Relaxed structures: F-43m ZnTe(110) on Pnma SrTa2O6(001)

3 cells of ZnTe(110) on 1 of SrTa2O6(001), with [1-1-2] along [010]; the film is strained by +4.4% and +2.3% in the plane and −1.8% along its normal. The learned potential PET-MAD placed the film on the substrate, for up to three pairs of terminations. DFT then relaxed up to 6 Å on each side of the interface, with the rest of the substrate held and the rest of the film rigid, and the same atoms of each slab alone.

The interface (84 O, 14 Sr, 28 Ta, 27 Te and 27 Zn atoms), relaxed in r2SCAN+rVV10:
180
Lattice="7.6219 0 0 0 11.0044 0 0 0 51.2" pbc="T T F"
O 3.934 0.218 6.684
O 7.494 0.217 6.685
O 1.905 9.257 6.996
O 3.982 3.354 7.133
O 7.449 3.351 7.131
O 5.716 9.223 7.521
Ta 0.06 9.558 7.654
Ta 3.753 9.558 7.655
Sr 1.907 5.902 7.838
Ta 3.825 1.732 7.912
Ta 7.607 1.731 7.911
O 1.904 1.527 8.02
Sr 5.717 4.84 8.12
O 5.715 1.452 8.481
O 0.263 7.701 8.474
O 3.546 7.703 8.474
O 0.224 10.488 9.197
O 3.588 10.488 9.197
O 0.261 5.182 9.382
O 3.55 5.183 9.382
O 5.716 6.854 9.828
O 0.241 2.304 9.879
O 3.566 2.304 9.879
Ta 3.864 7.095 10.364
Ta 7.575 7.096 10.365
Sr 5.716 10.75 10.448
O 5.717 3.938 10.478
O 1.906 7.097 10.653
Sr 1.905 0.522 10.767
Ta 0.034 3.92 10.84
Ta 3.782 3.919 10.839
O 1.906 4.041 11.411
O 4.197 8.655 11.4
O 7.237 8.655 11.399
O 4.046 5.788 11.827
O 7.387 5.788 11.827
O 4.075 0.266 12.2
O 7.357 0.266 12.2
O 4.194 3.161 12.643
O 7.239 3.161 12.643
O 1.905 9.575 12.635
O 1.905 1.617 13.241
Sr 1.905 5.937 13.21
Ta 0.03 9.436 13.212
Ta 3.781 9.436 13.212
Ta 3.841 1.568 13.636
Ta 7.592 1.568 13.636
Sr 5.716 5.067 13.639
O 5.716 9.388 13.607
O 5.716 1.429 14.213
O 0.383 7.843 14.206
O 3.428 7.843 14.206
O 0.264 10.739 14.648
O 3.547 10.739 14.648
O 0.264 5.237 15.004
O 3.547 5.237 15.004
O 0.383 2.341 15.447
O 3.428 2.341 15.447
O 5.716 6.931 15.439
O 5.716 3.886 16.046
Ta 3.841 7.07 16.016
Ta 7.592 7.07 16.016
Sr 5.716 10.569 16.014
Sr 1.905 0.435 16.443
Ta 0.03 3.934 16.441
Ta 3.781 3.934 16.441
O 1.905 7.119 16.411
O 1.905 4.073 17.018
O 4.194 8.664 17.01
O 7.239 8.664 17.01
O 4.075 5.768 17.452
O 7.357 5.768 17.452
O 4.075 0.266 17.808
O 7.357 0.266 17.808
O 1.905 9.575 18.243
O 4.194 3.161 18.251
O 7.239 3.161 18.251
O 1.905 1.617 18.85
Sr 1.905 5.937 18.818
Ta 0.03 9.436 18.82
Ta 3.781 9.436 18.82
Ta 3.841 1.568 19.245
Ta 7.592 1.568 19.245
Sr 5.716 5.067 19.247
O 5.716 9.388 19.215
O 5.716 1.429 19.822
O 0.383 7.843 19.814
O 3.428 7.843 19.814
O 0.264 10.739 20.257
O 3.547 10.739 20.257
O 0.245 5.23 20.641
O 3.557 5.215 20.636
O 0.384 2.37 21.056
O 3.419 2.366 21.051
O 5.717 6.947 21.06
Ta 3.83 7.069 21.614
Ta 7.589 7.094 21.624
Sr 5.708 10.499 21.631
O 5.71 3.878 21.73
Sr 1.93 0.402 22.002
O 1.904 7.061 22.016
Ta 0.031 3.937 22.077
Ta 3.77 3.922 22.1
O 4.098 8.711 22.516
O 7.378 8.708 22.565
O 1.892 4.104 22.66
O 4.077 5.784 23.073
O 7.339 5.821 23.104
O 4.107 0.512 23.267
O 7.342 0.465 23.253
O 1.932 9.635 23.829
O 7.233 3.265 23.944
O 4.143 3.266 23.982
Sr 1.884 6.079 24.386
O 5.76 9.473 24.422
O 1.87 1.726 24.532
Ta 3.826 9.272 24.452
Ta 0.088 9.421 24.468
Ta 7.566 1.496 24.724
Ta 3.814 1.468 24.796
Sr 5.697 5.113 24.757
O 3.568 7.642 25.176
O 0.406 7.925 25.482
O 5.734 1.6 25.614
O 3.579 10.754 25.679
O 0.218 10.862 25.754
Zn 5.514 0.736 27.501
Te 0.357 5.33 27.489
Zn 0.197 8.015 27.529
Te 3.08 2.026 27.712
Te 5.492 9.131 27.658
Zn 2.659 4.457 28.29
Te 1.709 9.143 29.489
Zn 1.663 0.814 29.623
Te 6.821 1.811 29.583
Zn 6.765 4.46 29.717
Zn 4.243 8.397 29.748
Te 4.349 5.661 29.755
Zn 5.511 0.914 31.731
Te 2.984 1.827 31.731
Te 0.465 5.537 31.742
Zn 0.459 8.286 31.679
Zn 2.961 4.536 31.777
Te 5.569 9.234 31.835
Zn 1.697 0.899 33.856
Te 6.808 1.855 33.855
Zn 6.778 4.567 33.856
Te 4.267 5.523 33.855
Zn 4.238 8.235 33.856
Te 1.727 9.191 33.855
Zn 5.508 0.899 35.968
Te 2.997 1.855 35.967
Zn 2.967 4.567 35.968
Te 0.456 5.523 35.967
Zn 0.427 8.235 35.968
Te 5.538 9.191 35.967
Zn 1.697 0.899 38.08
Te 6.808 1.855 38.079
Zn 6.778 4.567 38.08
Te 4.267 5.523 38.079
Zn 4.238 8.235 38.08
Te 1.727 9.191 38.079
Zn 5.5 0.891 40.169
Te 2.987 1.847 40.198
Zn 2.96 4.559 40.169
Te 0.446 5.515 40.198
Zn 0.419 8.227 40.169
Te 5.528 9.183 40.198
Zn 1.695 0.892 42.349
Te 6.812 1.854 42.288
Zn 6.777 4.56 42.349
Te 4.272 5.522 42.288
Zn 4.236 8.228 42.349
Te 1.731 9.19 42.288
Zn 5.127 0.608 43.839
Zn 2.586 4.276 43.839
Zn 0.045 7.944 43.839
Te 2.887 1.765 44.531
Te 0.347 5.433 44.531
Te 5.428 9.101 44.531

The strained slab of F-43m ZnTe(110) alone (27 Te and 27 Zn atoms), relaxed in r2SCAN+rVV10:
54
Lattice="7.6219 0 0 0 11.0044 0 0 0 30.24" pbc="T T F"
Te 2.867 1.782 6.558
Te 0.327 5.451 6.558
Te 5.408 9.119 6.558
Zn 5.109 0.624 7.244
Zn 2.567 4.292 7.246
Zn 0.028 7.96 7.244
Zn 1.674 0.907 8.739
Zn 6.754 4.575 8.739
Zn 4.212 8.243 8.739
Te 6.789 1.866 8.803
Te 4.247 5.534 8.804
Te 1.707 9.204 8.802
Zn 5.475 0.901 10.92
Te 2.961 1.857 10.892
Zn 2.933 4.569 10.921
Te 0.419 5.526 10.891
Zn 0.393 8.238 10.92
Te 5.501 9.193 10.89
Zn 1.672 0.911 13.008
Te 6.783 1.867 13.007
Zn 6.754 4.579 13.008
Te 4.243 5.536 13.007
Zn 4.213 8.247 13.008
Te 1.702 9.204 13.007
Zn 5.483 0.911 15.12
Te 2.973 1.867 15.119
Zn 2.943 4.579 15.12
Te 0.432 5.536 15.119
Zn 0.402 8.247 15.12
Te 5.513 9.204 15.119
Zn 1.672 0.911 17.232
Te 6.783 1.867 17.231
Zn 6.754 4.579 17.232
Te 4.243 5.536 17.231
Zn 4.213 8.247 17.232
Te 1.702 9.204 17.231
Zn 5.476 0.903 19.321
Zn 2.935 4.571 19.321
Zn 0.395 8.239 19.321
Te 2.962 1.859 19.35
Te 0.422 5.528 19.35
Te 5.503 9.196 19.35
Te 6.788 1.866 21.44
Te 4.247 5.534 21.44
Te 1.706 9.202 21.44
Zn 1.671 0.905 21.501
Zn 6.752 4.573 21.501
Zn 4.211 8.241 21.501
Zn 5.102 0.62 22.99
Zn 2.562 4.288 22.99
Zn 0.021 7.956 22.99
Te 2.863 1.778 23.683
Te 0.322 5.446 23.683
Te 5.403 9.114 23.683
